Relaxed crystal structures

Cd3O(OH)4 (P-3m1), relaxed in r2SCAN+D3:
{"group": "P-3m1", "cell": {"a": 3.44, "c": 12.236}, "sites": [["Cd", "1a", 0, 0, 0], ["Cd", "2d", "1/3", "2/3", 0.3931], ["O", "1b", 0, 0, 0.5], ["O", "2d", "1/3", "2/3", 0.0926], ["O", "2d", "1/3", "2/3", 0.7004], ["H", "2d", "1/3", "2/3", 0.1712], ["H", "2d", "1/3", "2/3", 0.7792]]}

Cd(OH)2 (Cmc21), relaxed in r2SCAN+D3:
{"group": "Cmc2_1", "cell": {"a": 3.357, "b": 13.167, "c": 4.645}, "sites": [["Cd", "4a", 0, 0.3481, 0], ["O", "4a", 0, 0.0648, 0.2887], ["O", "4a", 0, 0.192, 0.8124], ["H", "4a", 0, 0.0076, 0.4225], ["H", "4a", 0, 0.1447, 0.9735]]}

Cd2(OH)4·3H2O (C2), relaxed in r2SCAN+D3:
{"group": "C2", "cell": {"a": 20.652, "b": 4.677, "c": 3.495, "beta": 105.04}, "sites": [["Cd", "4c", 0.1806, 0, 0.6437], ["O", "4c", 0.1246, 0.7629, 0.0569], ["O", "4c", 0.2199, 0.2735, 0.2035], ["O", "4c", 0.0902, 0.355, 0.5007], ["O", "2a", 0, 0.0171, 0], ["H", "4c", 0.0807, 0.8559, -0.0043], ["H", "4c", 0.1918, 0.4423, 0.1574], ["H", "4c", 0.0967, 0.4825, 0.7332], ["H", "4c", 0.1011, 0.4926, 0.3094], ["H", "4c", 0.0228, 0.1454, 0.2136]]}
